Relaxed point defects in CaAl4S7 (Pmn21)

Each is one defect in a periodic cell, named by the atoms that it adds and removes. Nearby atoms may have rearranged, and its site needn't be the most stable one. Unless it was free, the lattice is the bulk crystal's, which may come from another functional.

Ca in place of one S atom (Al32Ca9S55, charge -1, atomic moments summing to 0.4 μB), loosely relaxed in r2SCAN:
96
Lattice="0 -12.5269 0 0 -6.2635 12.1283 -15.1202 0 0" pbc="T T T"
S -7.658 -11.339 0.135
S -13.247 -7.843 0.103
S -3.863 -5.162 0.134
S -11.215 -5.064 0.079
S -13.255 -1.035 0.137
S -3.878 -11.421 0.168
S -1.791 -8.021 0.175
S -7.576 -5.048 0.152
S -1.811 -1.792 0.19
Ca -0.09 -5.726 0.965
Ca -0.349 -12.03 1.153
Al -11.007 -11.644 1.968
Al -13.272 -1.965 2.217
Al -13.272 -8.403 2.313
S -13.21 -10.616 2.427
Al -1.839 -8.432 2.38
Al -3.822 -5.243 2.437
Al -11.359 -5.139 2.376
Al -1.829 -2.221 2.4
Al -3.837 -11.513 2.472
S -13.371 -4.187 2.597
S -1.83 -4.378 2.934
S -1.89 -10.567 3.024
S -15.107 -7.435 3.143
S -11.403 -13.662 3.166
S -3.702 -13.691 3.182
S -0.019 -13.722 3.222
S -9.263 -10.871 3.207
S -5.809 -10.866 3.212
S -3.716 -7.408 3.167
S -11.481 -7.293 3.159
S -5.792 -4.565 3.193
S -9.413 -4.522 3.251
Ca -7.646 -6.767 3.992
Ca -7.634 -13.062 4.064
Al -11.358 -13.573 5.431
Al -9.395 -10.381 5.361
Al -5.78 -10.383 5.404
Al -5.777 -4.119 5.396
Al -3.792 -13.593 5.484
Al -11.369 -7.257 5.499
Al -3.79 -7.318 5.474
Al -9.468 -4.121 5.476
S -9.379 -8.205 5.847
S -5.774 -14.483 5.947
S -5.775 -8.211 5.917
S -9.391 -14.468 5.97
S -13.351 -8.053 6.149
S -13.327 -14.268 6.243
S -1.801 -14.246 6.239
S -11.287 -11.398 6.164
S -3.887 -11.419 6.198
S -1.794 -7.966 6.221
S -7.587 -5.129 6.201
S -3.891 -5.149 6.201
S -7.584 -11.368 6.261
S -11.279 -5.167 6.361
Ca -15.09 -12.073 7.085
Ca -15.012 -5.833 7.062
Al -13.245 -14.72 8.427
Al -1.799 -14.747 8.423
Al -13.22 -8.506 8.352
Al -1.774 -8.465 8.409
Al -11.316 -11.496 8.461
Al -3.784 -11.527 8.494
Al -3.762 -5.265 8.502
S -1.757 -16.917 8.934
S -13.328 -10.667 8.932
S -1.791 -10.637 8.941
Al -11.175 -5.385 8.904
S -13.255 -16.894 9.015
S -9.184 -16.957 9.131
S -11.276 -7.658 9.063
S -11.372 -13.671 9.198
S -3.668 -13.7 9.234
S -9.336 -10.841 9.237
S -15.051 -7.512 9.227
S -3.642 -7.43 9.24
S -5.715 -17.103 9.286
S -15.095 -13.767 9.267
S -5.755 -10.87 9.268
Ca -7.601 -13.066 10.132
Ca -7.613 -6.702 10.074
Al -9.642 -16.724 11.385
Al -5.742 -10.361 11.45
Al -9.364 -10.258 11.405
Al -11.104 -6.791 11.418
Al -5.806 -16.646 11.487
Al -3.775 -13.604 11.532
Al -11.199 -13.492 11.493
Al -3.771 -7.33 11.54
Ca -12.646 -16.872 11.772
S -9.289 -14.461 11.968
S -5.751 -14.474 12.022
S -5.756 -8.197 11.974
S -9.33 -8.111 11.966

Ca in place of one S atom (Al32Ca9S55, charge -3, atomic moments summing to 0.3 μB), loosely relaxed in r2SCAN:
96
Lattice="0 -12.5269 0 0 -6.2635 12.1283 -15.1202 0 0" pbc="T T T"
S -3.831 -11.333 0.134
S -11.232 -5.158 0.135
S -3.876 -5.052 0.133
S -7.562 -4.877 0.107
S -1.741 -7.863 0.152
S -13.341 -7.651 0.159
S -13.459 -1.977 0.225
S -1.86 -1.771 0.206
S -7.553 -11.201 0.273
Ca -15.103 -12.283 1.064
Ca -15.087 -5.595 1.07
Al -11.076 -11.533 1.729
S -13.167 -10.567 2.306
Al -1.789 -8.42 2.323
Al -13.244 -8.333 2.318
Al -3.773 -11.468 2.438
Al -3.826 -5.235 2.43
Al -13.305 -2.26 2.43
Al -1.854 -2.194 2.422
Al -11.332 -5.308 2.451
S -1.77 -10.593 2.866
S -13.33 -4.42 2.974
S -1.854 -4.352 2.962
S -3.691 -7.411 3.138
S -9.36 -4.522 3.136
S -11.516 -13.674 3.167
S -3.725 -13.65 3.176
S -9.319 -11.098 3.158
S -5.753 -10.835 3.199
S -15.117 -7.429 3.173
S -11.398 -7.435 3.187
S -5.799 -4.563 3.201
S -0.034 -13.791 3.304
Ca -7.68 -6.734 3.917
Ca -7.606 -13.123 4.038
Al -9.386 -10.449 5.275
Al -11.351 -13.606 5.381
Al -5.763 -10.365 5.383
Al -3.781 -7.301 5.449
Al -9.556 -4.157 5.351
Al -5.844 -4.139 5.416
Al -3.799 -13.582 5.481
S -9.265 -8.273 5.658
S -9.386 -14.511 5.907
S -5.758 -8.197 5.896
Al -11.313 -7.325 5.889
S -5.776 -14.492 5.952
S -13.396 -8.231 5.969
S -11.429 -5.103 6.063
S -1.807 -14.223 6.23
S -11.247 -11.439 6.167
S -7.56 -11.396 6.209
S -3.873 -11.402 6.179
S -1.773 -7.898 6.202
S -7.677 -5.128 6.203
S -3.946 -5.142 6.194
S -13.313 -14.26 6.254
Ca -14.773 -5.858 6.885
Ca -15.032 -12.096 7.073
Al -13.212 -8.608 8.172
S -11.167 -7.7 8.337
Al -13.202 -14.769 8.413
Al -1.782 -14.733 8.411
Al -1.707 -8.384 8.389
Al -11.293 -11.583 8.467
Al -3.722 -11.441 8.472
Al -3.798 -5.228 8.493
S -1.788 -16.898 8.892
S -13.299 -10.712 8.915
S -1.723 -10.568 8.896
S -13.336 -16.939 8.955
S -14.925 -7.482 9.143
S -15.064 -13.785 9.243
S -11.344 -13.737 9.225
S -3.627 -13.608 9.214
S -9.355 -10.84 9.25
S -5.676 -10.717 9.233
S -3.589 -7.386 9.241
S -5.768 -17.091 9.294
Al -11.502 -5.811 9.523
S -9.647 -17.08 9.616
Ca -7.487 -12.88 10.067
Ca -7.832 -6.556 10.268
Al -9.476 -10.238 11.425
Al -5.732 -10.217 11.424
Al -5.761 -16.567 11.488
Al -3.718 -13.487 11.511
Al -3.778 -7.235 11.532
Ca -12.626 -16.503 11.644
Al -11.123 -13.675 11.577
S -9.623 -8.066 11.848
Al -9.584 -16.361 11.885
Al -11.658 -6.893 11.9
S -5.673 -14.382 11.98
S -8.979 -14.158 11.975
S -5.782 -8.063 11.966

Ca in place of one Al atom (Al31Ca9S56, charge -1), relaxed in r2SCAN:
96
Lattice="0 -12.5269 0 0 -6.2635 12.1283 -15.1202 0 0" pbc="T T T"
S -3.898 -11.383 0.125
S -7.634 -11.317 0.075
S -11.247 -5.106 0.137
S -7.571 -5.054 0.14
S -3.868 -5.138 0.121
S -1.823 -7.989 0.156
S -13.362 -7.874 0.174
S -1.798 -1.692 0.155
S -13.294 -1.645 0.199
Ca -15.115 -11.99 1.034
Ca -0.054 -5.723 0.955
Al -1.803 -2.172 2.348
Al -3.79 -11.506 2.432
Ca -11.222 -11.362 2.424
Al -13.445 -8.404 2.373
Al -1.856 -8.429 2.361
Al -11.354 -5.274 2.44
Al -3.811 -5.229 2.423
Al -13.242 -2.203 2.388
S -13.361 -4.395 2.84
S -1.847 -10.589 2.908
S -13.654 -10.507 2.866
S -1.833 -4.331 2.889
S -3.75 -7.404 3.146
S -15.097 -13.737 3.189
S -3.683 -13.68 3.154
S -5.725 -10.845 3.242
S -11.474 -7.461 3.152
S -0.106 -7.318 3.183
S -9.353 -4.662 3.21
S -5.795 -4.583 3.175
S -11.322 -13.937 3.255
S -8.91 -10.622 3.369
Ca -7.6 -6.888 4.057
Ca -7.564 -12.98 4.151
Al -5.705 -10.387 5.436
Al -11.354 -7.329 5.45
Al -3.777 -7.313 5.447
Al -9.364 -4.135 5.394
Al -5.736 -4.113 5.361
Al -11.303 -13.655 5.477
Al -3.747 -13.585 5.451
Al -9.221 -10.333 5.504
S -5.723 -14.483 5.937
S -9.318 -14.521 6.028
S -5.743 -8.216 5.956
S -9.382 -8.166 6.058
S -11.281 -5.143 6.138
S -1.775 -14.261 6.222
S -13.326 -14.196 6.247
S -11.152 -11.44 6.156
S -3.805 -11.415 6.199
S -13.356 -7.982 6.18
S -1.804 -7.987 6.222
S -7.528 -5.141 6.197
S -3.853 -5.142 6.172
S -7.453 -11.382 6.414
Ca -0.006 -12.033 7.03
Ca 0 -5.775 7.016
Al -13.324 -14.704 8.419
Al -1.822 -14.714 8.415
Al -11.336 -11.505 8.444
Al -13.308 -8.448 8.365
Al -1.818 -8.443 8.417
Al -11.328 -5.237 8.447
Al -3.772 -11.5 8.499
Al -3.787 -5.239 8.475
S -13.336 -16.882 8.878
S -1.802 -16.881 8.942
S -13.325 -10.614 8.896
S -1.791 -10.604 8.969
S -9.304 -17.072 9.075
S -11.423 -7.427 9.138
S -5.759 -17.089 9.241
S -11.456 -13.658 9.22
S -3.702 -13.674 9.213
S -15.112 -7.446 9.229
S -3.693 -7.404 9.22
S -0.02 -13.702 9.253
S -9.382 -10.811 9.261
S -5.735 -10.807 9.275
Ca -7.574 -6.758 10.038
Ca -7.583 -12.983 10.063
Al -9.43 -16.594 11.259
Al -5.774 -16.614 11.436
Al -11.371 -7.223 11.431
Al -3.79 -13.576 11.516
Al -11.372 -13.529 11.52
Al -9.397 -10.312 11.45
Al -5.736 -10.335 11.461
Al -3.776 -7.287 11.524
S -11.368 -17.542 11.864
S -9.379 -14.446 11.907
S -9.385 -8.134 11.93
S -5.788 -14.443 11.961
S -5.767 -8.17 11.978

Al in place of one S atom (Al33Ca8S55, charge +1), loosely relaxed in r2SCAN:
96
Lattice="0 -12.5269 0 0 -6.2635 12.1283 -15.1202 0 0" pbc="T T T"
S -3.784 -11.377 0.111
S -9.086 -8.034 0.097
S -1.719 -7.758 0.092
S -11.393 -5.29 0.067
S -3.928 -5.056 0.147
S -7.648 -4.953 0.138
S -13.531 -2.001 0.113
S -1.895 -1.816 0.18
S -7.398 -11.391 0.394
Ca -0.044 -12.204 0.847
Al -9.187 -10.157 0.801
Ca -0.183 -5.359 1.021
Al -11.226 -11.563 2.182
Al -13.147 -8.659 2.174
Al -1.731 -8.401 2.232
Al -13.31 -2.216 2.333
Al -3.724 -11.421 2.418
Al -11.363 -5.305 2.382
Al -3.828 -5.22 2.438
Al -1.863 -2.152 2.401
S -13.249 -10.797 2.723
S -1.705 -10.558 2.789
S -14.897 -7.454 2.814
S -11.371 -13.701 3.014
S -13.302 -4.361 2.953
S -1.87 -4.3 3.012
S -11.384 -7.495 3.065
S -3.59 -7.384 3.145
S -0.002 -13.712 3.171
S -3.702 -13.585 3.188
S -9.312 -10.783 3.151
S -5.683 -10.728 3.217
S -9.393 -4.63 3.164
S -5.797 -4.561 3.231
Ca -7.358 -13.037 3.989
Ca -7.558 -6.73 4.053
Al -11.311 -13.54 5.333
Al -9.394 -4.078 5.339
Al -9.303 -10.298 5.424
Al -5.673 -10.3 5.409
Al -11.39 -7.303 5.392
Al -3.758 -7.278 5.447
Al -5.753 -4.077 5.425
Al -3.74 -13.546 5.497
S -9.325 -14.425 5.794
S -9.374 -8.142 5.89
S -5.748 -8.142 5.926
S -5.729 -14.436 5.958
S -11.196 -11.369 6.079
S -13.4 -7.952 6.078
S -1.776 -14.265 6.248
S -13.265 -14.192 6.181
S -3.813 -11.368 6.21
S -7.504 -11.343 6.185
S -1.797 -7.983 6.209
S -11.236 -5.139 6.201
S -3.88 -5.117 6.223
S -7.597 -5.041 6.261
Ca -0.027 -12.061 7.035
Ca -0.121 -5.746 7.032
Al -13.354 -8.497 8.251
Al -13.247 -14.713 8.368
Al -11.303 -11.52 8.396
Al -1.835 -8.438 8.416
Al -1.801 -14.713 8.454
Al -3.771 -11.464 8.512
Al -11.47 -5.331 8.485
Al -3.877 -5.235 8.527
S -13.443 -16.895 8.846
S -13.319 -10.663 8.807
S -1.885 -16.871 9.01
S -1.784 -10.595 8.986
S -11.306 -13.706 9.138
S -11.484 -7.528 9.087
S -15.06 -13.73 9.242
S -3.689 -13.64 9.212
S -9.371 -10.822 9.242
S -15.106 -7.464 9.201
S -3.717 -7.413 9.221
S -5.871 -17.123 9.338
S -5.758 -10.797 9.262
S -9.93 -17.06 9.917
Ca -7.455 -12.975 10.134
Ca -7.861 -6.635 10.309
Al -11.079 -13.698 11.435
Al -9.53 -10.32 11.42
Al -5.803 -10.264 11.443
Al -11.71 -7.277 11.401
Al -5.687 -16.596 11.508
Al -3.744 -13.479 11.501
Al -3.83 -7.293 11.517
Al -11.434 -17.196 11.679
S -12.699 -15.165 12.027
S -5.682 -14.427 12.03
S -9.684 -8.153 11.988
S -5.845 -8.111 11.981

Al in place of one S atom (Al33Ca8S55, charge +3), loosely relaxed in r2SCAN:
96
Lattice="0 -12.5269 0 0 -6.2635 12.1283 -15.1202 0 0" pbc="T T T"
S -12.928 -8.729 0.024
S -5.769 -2.038 0.038
S -1.731 -7.959 0.089
S -7.597 -5.199 0.081
S -1.825 -1.941 0.105
S -12.843 -0.302 0.088
S -3.811 -11.525 0.175
S -3.833 -5.185 0.192
Ca -0.784 -11.828 0.388
S -7.509 -11.514 0.362
Al -11.901 -10.742 0.746
Ca -0.548 -5.309 0.779
Al -13.176 -1.659 2.077
Al -11.347 -5.017 2.225
S -13.299 -3.879 2.182
Al -13.201 -8.288 2.276
Al -1.767 -8.318 2.299
Al -1.76 -2.089 2.366
Al -3.727 -11.423 2.507
Al -3.794 -5.149 2.51
S -15.09 -13.325 2.785
S -13.051 -10.514 2.806
S -1.729 -10.473 2.833
S -15.011 -7.186 2.853
S -1.816 -4.214 3.038
S -11.418 -7.17 3.052
S -9.392 -4.404 3.114
S -11.287 -13.571 3.23
S -3.611 -13.59 3.203
S -3.615 -7.317 3.188
S -5.783 -4.508 3.227
S -5.693 -10.759 3.251
S -9.179 -10.644 3.322
Al -11.201 -11.368 3.692
Ca -7.549 -6.729 3.969
Ca -7.441 -12.997 4.062
Al -9.347 -4.072 5.336
Al -5.612 -10.333 5.449
Al -11.394 -7.242 5.378
Al -5.743 -4.084 5.433
Al -11.307 -13.746 5.53
Al -3.733 -13.603 5.508
Al -9.118 -10.24 5.536
Al -3.775 -7.293 5.491
S -5.76 -8.169 5.933
S -9.386 -8.077 5.913
S -9.292 -14.476 6.005
S -5.738 -14.444 5.967
S -13.427 -7.959 5.981
S -11.113 -11.42 6.057
S -11.267 -5.071 6.135
S -13.361 -14.243 6.158
S -3.739 -11.422 6.241
S -1.835 -8.065 6.248
S -7.58 -5.097 6.219
S -1.81 -14.416 6.279
S -7.398 -11.365 6.33
S -3.872 -5.136 6.279
Ca -0.203 -5.808 7.04
Ca -0.198 -12.151 7.054
Al -13.453 -8.595 8.139
Al -13.369 -14.803 8.339
Al -11.522 -5.446 8.361
Al -1.87 -14.81 8.499
Al -11.396 -11.601 8.468
Al -3.778 -11.535 8.547
Al -1.879 -8.525 8.45
Al -3.895 -5.305 8.579
S -13.418 -10.753 8.72
S -11.49 -7.703 8.787
S -13.44 -16.987 8.857
S -1.901 -16.965 9.129
S -11.435 -13.808 9.076
S -9.382 -10.951 9.111
S -1.802 -10.67 9.075
S -0.002 -7.558 9.206
S -0.016 -13.816 9.273
S -3.756 -13.72 9.25
S -5.731 -10.797 9.3
S -3.773 -7.496 9.263
S -5.88 -17.181 9.375
Ca -7.333 -13.12 9.965
S -9.899 -5.292 9.983
Ca -7.445 -6.944 10.278
Al -11.022 -7.135 10.903
Al -9.413 -10.511 11.302
Al -11.146 -13.782 11.357
Al -5.742 -10.427 11.509
Al -5.753 -16.696 11.564
Al -3.761 -13.631 11.557
Al -3.819 -7.462 11.562
S -9.125 -14.537 11.765
S -9.467 -8.337 11.891
Al -9.449 -16.718 12.076
S -5.706 -14.54 12.101
S -11.291 -11.618 12.058

Al in place of one S atom (Al33Ca8S55, charge +5), loosely relaxed in r2SCAN:
96
Lattice="0 -12.5269 0 0 -6.2635 12.1283 -15.1202 0 0" pbc="T T T"
S -5.7 -1.887 0.015
S -13.401 -1.556 0.003
S -7.576 -11.316 0.149
S -1.801 -8.062 0.127
S -13.285 -8.026 0.145
S -11.249 -5.075 0.111
S -3.808 -5.128 0.139
S -11.288 -11.347 0.161
S -3.9 -11.238 0.188
S -7.539 -5.012 0.205
S -1.713 -1.238 0.424
Ca -0.09 -5.777 0.572
Al -10.56 -12.075 2.129
Al -13.299 -2.156 2.137
Al -1.82 -8.318 2.308
Al -13.242 -7.819 2.292
Al -1.429 -12.481 2.358
Al -4.044 -11.338 2.446
Al -3.852 -5.328 2.417
Al -11.271 -5.097 2.402
Al -1.8 -2.489 2.416
S -13.37 -4.317 2.689
S -1.754 -4.58 2.837
S -1.97 -10.492 3.097
S -11.298 -7.324 3.139
S -11.583 -13.673 3.226
S -3.417 -13.522 3.241
S -9.149 -10.933 3.247
S -3.728 -7.483 3.182
S -0.01 -7.405 3.24
S -5.722 -4.518 3.228
S -9.317 -4.445 3.195
S -0.005 -13.865 3.32
S -5.903 -10.819 3.358
Ca -7.522 -6.743 4.005
Ca -7.475 -13.153 4.249
Al -9.337 -4.077 5.407
Al -5.666 -4.134 5.442
Al -9.334 -10.431 5.474
Al -3.784 -7.351 5.518
Al -11.272 -7.311 5.475
Al -11.338 -13.552 5.57
Al -5.757 -10.356 5.579
Al -3.67 -13.525 5.651
S -9.296 -8.23 5.845
S -9.366 -14.454 6.001
S -5.625 -14.485 5.962
S -5.769 -8.175 6.015
S -13.261 -8.051 6.146
S -11.271 -11.365 6.216
S -1.81 -8.104 6.223
S -3.757 -5.163 6.224
S -11.242 -5.132 6.165
S -7.523 -5.091 6.236
S -13.335 -14.218 6.277
S -1.686 -14.234 6.314
S -3.803 -11.35 6.286
S -7.548 -11.405 6.394
Ca -0.011 -5.875 6.764
Ca -15.074 -11.978 7.232
Al -13.181 -8.487 8.336
Al -1.852 -8.502 8.421
Al -11.23 -5.222 8.444
Al -1.748 -14.679 8.512
Al -13.239 -14.64 8.463
Al -11.266 -11.445 8.534
Al -3.753 -5.24 8.525
Al -3.757 -11.484 8.591
S -13.251 -16.859 8.913
S -1.715 -16.892 8.986
S -13.269 -10.587 9.027
S -1.765 -10.605 9.117
S -15.07 -7.478 9.08
S -11.344 -7.394 9.147
S -3.671 -13.688 9.241
S -11.344 -13.637 9.239
S -5.716 -17.067 9.271
S -9.311 -17.029 9.251
S -9.334 -10.665 9.305
S -5.713 -10.742 9.314
S -3.626 -7.383 9.328
S -15.053 -13.709 9.395
Ca -7.572 -12.908 10.071
Ca -7.534 -6.725 10.067
Ca -14.877 -17.998 10.869
Al -9.363 -16.539 11.429
Al -5.807 -16.511 11.438
Al -11.356 -7.268 11.421
Al -3.804 -13.566 11.521
Al -11.27 -13.507 11.527
Al -9.354 -10.276 11.516
Al -5.707 -10.308 11.506
Al -3.833 -7.147 11.593
S -5.8 -14.372 12.019
S -9.328 -14.41 12.051
S -9.426 -8.084 12.126

Al in place of one S atom (Al33Ca8S55, charge -1), relaxed in r2SCAN:
96
Lattice="0 -12.5269 0 0 -6.2635 12.1283 -15.1202 0 0" pbc="T T T"
S -7.575 -11.263 0.127
S -3.866 -11.312 0.071
Al -11.604 -10.97 0.096
S -1.721 -7.732 0.086
S -3.91 -5.048 0.092
S -7.643 -4.916 0.115
S -1.803 -1.644 0.147
S -12.871 -8.863 0.16
S -11.406 -5.307 0.16
S -13.478 -2.103 0.2
Ca -14.811 -12.124 1.032
Ca -0.067 -5.372 1.047
Al -1.751 -8.386 2.226
Al -1.832 -2.094 2.335
Al -3.776 -11.415 2.368
Al -13.226 -8.656 2.44
Al -3.82 -5.215 2.38
Al -13.287 -2.261 2.425
Al -11.412 -11.463 2.538
Al -11.375 -5.319 2.467
S -1.757 -10.549 2.753
S -14.996 -7.386 2.93
S -1.87 -4.263 2.911
S -3.696 -13.584 3.125
S -11.374 -7.499 3.148
S -3.624 -7.381 3.1
S -13.314 -4.399 3.066
S -15.11 -13.74 3.229
S -11.435 -13.714 3.194
S -5.765 -10.805 3.181
S -9.391 -4.625 3.189
S -5.804 -4.602 3.154
S -9.345 -10.904 3.335
S -13.396 -10.65 3.351
Ca -7.607 -6.827 4.021
Ca -7.599 -13.02 4.065
Al -5.75 -4.109 5.339
Al -3.767 -13.544 5.424
Al -5.727 -10.354 5.374
Al -3.748 -7.288 5.401
Al -9.399 -4.141 5.39
Al -11.345 -13.62 5.463
Al -9.35 -10.401 5.485
Al -11.353 -7.357 5.463
S -9.357 -14.506 5.94
S -5.742 -14.466 5.874
S -5.731 -8.182 5.874
S -9.366 -8.223 5.984
S -13.374 -8.002 6.139
S -3.862 -5.124 6.14
S -13.328 -14.282 6.231
S -1.794 -14.22 6.196
S -11.228 -11.463 6.249
S -3.838 -11.374 6.159
S -1.769 -7.936 6.18
S -11.272 -5.188 6.181
S -7.549 -5.124 6.173
S -7.496 -11.367 6.304
Ca -15.072 -12.048 6.984
Ca -15.068 -5.741 7.042
Al -13.323 -8.473 8.324
Al -13.303 -14.746 8.416
Al -1.824 -14.682 8.389
Al -1.805 -8.411 8.378
Al -3.802 -5.22 8.449
Al -11.386 -11.528 8.522
Al -3.775 -11.438 8.46
Al -11.29 -5.301 8.52
S -13.295 -16.906 8.935
S -1.812 -16.848 8.906
S -13.382 -10.631 8.915
S -1.777 -10.581 8.901
S -9.273 -17.11 9.096
S -11.459 -7.499 9.133
S -5.774 -17.09 9.212
S -15.112 -13.715 9.228
S -11.452 -13.702 9.237
S -3.704 -13.614 9.165
S -5.726 -10.7 9.246
S -15.102 -7.437 9.214
S -3.678 -7.385 9.196
S -9.462 -10.764 9.308
Ca -7.525 -12.843 10.008
Ca -7.722 -6.751 10.187
Al -9.395 -16.527 11.319
Al -5.763 -16.571 11.394
Al -5.785 -10.234 11.447
Al -11.748 -7.162 11.449
Al -11.201 -13.747 11.521
Al -3.751 -13.48 11.462
Al -9.571 -10.266 11.495
Al -3.776 -7.223 11.498
S -9.102 -14.32 11.79
S -5.712 -14.39 11.929
S -9.687 -8.097 12.012
S -5.776 -8.083 11.991

Al in place of one S atom (Al33Ca8S55, charge -3), relaxed in r2SCAN:
96
Lattice="0 -12.5269 0 0 -6.2635 12.1283 -15.1202 0 0" pbc="T T T"
S -3.898 -11.363 0.067
S -1.757 -7.877 0.14
S -11.277 -5.175 0.149
S -7.535 -5.051 0.124
S -3.866 -5.105 0.063
S -1.782 -1.662 0.098
S -7.639 -11.285 0.19
S -13.332 -2.011 0.176
S -13.335 -7.883 0.286
Ca -14.746 -12.051 1
Ca -14.995 -5.675 1.048
Al -11.398 -11.468 2.216
Al -1.783 -8.415 2.318
Al -1.782 -2.131 2.28
Al -3.762 -11.469 2.358
Al -3.778 -5.219 2.36
Al -13.28 -2.258 2.374
Al -13.285 -8.478 2.47
Al -11.314 -5.276 2.454
S -1.777 -10.585 2.809
S -1.807 -4.304 2.832
S -13.292 -4.396 3.008
S -11.46 -13.659 3.14
S -3.667 -13.64 3.091
S -3.676 -7.385 3.107
S -9.314 -4.56 3.113
S -5.76 -4.58 3.132
S -15.098 -13.74 3.188
S -9.39 -10.902 3.207
S -5.747 -10.835 3.15
S -13.29 -10.562 3.211
S -11.369 -7.44 3.165
S -0.009 -7.405 3.213
Ca -7.655 -13.018 3.951
Ca -7.636 -6.775 3.997
Al -5.747 -10.367 5.338
Al -9.467 -4.14 5.327
Al -5.771 -4.101 5.321
Al -11.337 -13.557 5.406
Al -3.763 -13.558 5.389
Al -9.389 -10.366 5.363
Al -3.775 -7.294 5.409
Al -11.296 -7.231 5.481
S -9.357 -14.476 5.845
S -5.75 -14.453 5.83
S -9.319 -8.211 5.911
S -5.755 -8.198 5.855
S -3.865 -11.394 6.142
S -11.277 -5.124 6.101
S -3.899 -5.132 6.144
S -13.323 -14.165 6.211
S -1.791 -14.2 6.179
S -11.212 -11.426 6.24
S -7.546 -11.369 6.186
S -13.248 -8.076 6.203
S -1.806 -7.98 6.176
S -7.577 -5.082 6.155
Ca -14.948 -5.871 6.891
Ca -15.037 -12.009 7.024
Al -13.293 -14.75 8.375
Al -1.803 -14.717 8.362
Al -3.776 -11.493 8.443
Al -13.21 -8.463 8.415
Al -1.784 -8.42 8.378
Al -11.336 -11.557 8.531
Al -3.82 -5.229 8.455
S -13.378 -16.924 8.676
S -1.819 -16.883 8.856
S -1.792 -10.597 8.892
S -13.323 -10.643 8.951
S -5.805 -17.127 9.237
S -9.372 -17.043 9.241
S -15.115 -13.724 9.203
S -3.675 -13.662 9.176
S -5.749 -10.824 9.21
S -15.074 -7.449 9.176
S -3.67 -7.403 9.174
S -11.451 -13.727 9.269
S -9.376 -10.847 9.304
S -11.359 -7.531 9.257
Al -11.461 -5.248 9.59
Ca -7.593 -13.019 10.096
Ca -7.849 -6.696 10.19
Al -5.824 -16.633 11.431
Al -5.746 -10.315 11.399
Al -9.606 -16.577 11.505
Al -3.748 -13.549 11.48
Al -9.426 -10.335 11.504
Al -3.765 -7.271 11.475
Al -11.302 -13.66 11.59
Al -11.431 -7.14 11.672
S -5.725 -14.447 11.937
S -5.757 -8.154 11.924
Al -12.024 -17.184 11.996
S -9.234 -14.35 11.962
S -9.415 -8.203 12.088

Al in place of one S atom (Al33Ca8S55, charge +2, atomic moments summing to 0.4 μB), loosely relaxed in r2SCAN:
96
Lattice="0 -12.5269 0 0 -6.2635 12.1283 -15.1202 0 0" pbc="T T T"
S -11.343 -5.255 0.022
S -3.751 -11.414 0.144
S -9.079 -8.062 0.08
S -1.745 -7.869 0.108
S -7.6 -5.013 0.126
S -13.466 -1.611 0.105
S -3.888 -5.089 0.169
S -1.867 -1.864 0.204
S -7.364 -11.442 0.375
Ca -0.255 -12.072 0.92
Al -9.037 -10.129 0.894
Ca -0.372 -5.402 0.989
Al -11.324 -11.597 2.172
Al -13.187 -8.621 2.17
Al -1.78 -8.404 2.282
Al -11.385 -5.261 2.338
Al -13.34 -2.133 2.3
Al -1.884 -2.166 2.434
Al -3.768 -11.436 2.46
Al -3.859 -5.206 2.474
S -13.321 -10.771 2.681
S -14.942 -7.434 2.823
S -13.366 -4.315 2.757
S -1.78 -10.54 2.91
S -11.388 -13.703 3.033
S -11.424 -7.452 3.034
S -9.398 -10.779 3.092
S -9.419 -4.606 3.149
S -1.903 -4.304 3.067
S -0.034 -13.684 3.177
S -3.738 -13.606 3.209
S -5.738 -10.745 3.22
S -3.645 -7.376 3.16
S -5.823 -4.518 3.252
Ca -7.322 -13.112 4.017
Ca -7.549 -6.706 4.046
Al -9.405 -4.076 5.331
Al -11.318 -13.549 5.357
Al -9.331 -10.293 5.407
Al -5.698 -10.304 5.414
Al -11.41 -7.296 5.359
Al -3.748 -13.557 5.521
Al -3.776 -7.288 5.467
Al -5.769 -4.079 5.461
S -9.327 -14.428 5.802
S -9.389 -8.135 5.838
S -5.77 -8.149 5.942
S -5.731 -14.444 6.021
S -11.22 -11.365 6.064
S -13.4 -7.957 6.083
S -13.265 -14.228 6.197
S -7.543 -11.351 6.155
S -3.835 -11.373 6.209
S -1.803 -7.985 6.205
S -11.273 -5.127 6.164
S -3.891 -5.125 6.234
S -1.777 -14.264 6.266
S -7.623 -5.05 6.275
Ca -0.013 -12.075 7.046
Ca -0.123 -5.755 7.048
Al -13.353 -8.513 8.253
Al -13.238 -14.719 8.392
Al -11.282 -11.52 8.388
Al -1.826 -8.461 8.404
Al -11.464 -5.32 8.438
Al -1.797 -14.721 8.469
Al -3.76 -11.475 8.507
Al -3.851 -5.252 8.532
S -13.293 -10.67 8.828
S -13.412 -16.904 8.917
S -1.866 -16.882 9.023
S -1.77 -10.616 8.98
S -11.279 -13.71 9.13
S -11.452 -7.52 9.052
S -3.689 -13.649 9.226
S -9.332 -10.829 9.21
S -15.102 -7.487 9.199
S -3.697 -7.429 9.234
S -5.84 -17.128 9.347
S -15.052 -13.741 9.265
S -5.739 -10.791 9.257
S -9.894 -17.092 9.863
Ca -7.391 -13 10.075
Ca -7.738 -6.667 10.241
Al -11.523 -7.353 11.334
Al -11.064 -13.658 11.418
Al -9.454 -10.358 11.392
Al -5.76 -10.295 11.444
Al -5.643 -16.614 11.516
Al -3.745 -13.517 11.517
Al -3.795 -7.334 11.53
Al -11.328 -17.032 11.636
S -12.689 -15.119 12.011
S -5.688 -14.452 12.045
S -9.556 -8.174 11.981
S -5.814 -8.144 11.995
